Relaxed point defects in Cu3PTe4 (I-42m)

Each is one defect in a periodic cell, named by the atoms that it adds and removes. Nearby atoms may have rearranged, and its site needn't be the most stable one. Unless it was free, the lattice is the bulk crystal's, which may come from another functional.

One Cu vacancy (Cu17P6Te24), relaxed in r2SCAN+rVV10:
47
Lattice="2.9491 -8.8473 -5.7964 2.9491 8.8473 -5.7964 11.7965 23.5929 0" pbc="T T T"
Cu 5.936 0.095 -11.513
Te 10.303 10.304 -10.134
Te 16.197 22.145 -10.089
Cu 8.844 11.798 -8.717
Cu 11.795 14.767 -8.704
Cu 14.772 17.68 -8.69
Cu 8.812 5.803 -8.624
Cu 14.766 23.652 -8.618
Te 4.615 1.519 -7.393
Te 7.151 4.376 -7.379
Te 4.445 -4.434 -7.264
Te 10.308 7.337 -7.291
Te 7.375 10.31 -7.303
Te 10.329 13.263 -7.298
Te 13.253 16.245 -7.259
Te 10.288 19.182 -7.296
Te 13.301 22.108 -7.252
Te 4.386 7.411 -7.246
Cu 3.023 2.898 -5.887
Cu 8.756 3.013 -5.862
P 5.846 -0.016 -5.809
P 5.907 5.921 -5.817
Cu 8.85 8.844 -5.794
P 5.902 11.763 -5.774
P 11.811 11.794 -5.798
Cu 8.845 14.74 -5.802
P 11.78 17.748 -5.772
P 11.801 23.585 -5.794
Cu 14.694 20.555 -5.72
Te 4.43 -1.529 -4.282
Te 4.42 4.434 -4.339
Te 7.34 7.409 -4.289
Te 10.336 10.314 -4.301
Te 7.379 13.264 -4.31
Te 10.324 16.213 -4.314
Te 10.306 22.109 -4.328
Te 13.304 25.074 -4.346
Te 4.357 10.531 -4.201
Te 13.309 18.997 -4.195
Cu 11.844 20.64 -2.951
Cu 2.94 -0.024 -2.91
Cu 2.944 5.904 -2.911
Cu 5.814 8.905 -2.945
Cu 8.861 11.798 -2.882
Cu 8.832 17.686 -2.9
Te 4.415 7.38 -1.485
Te 10.33 19.177 -1.515
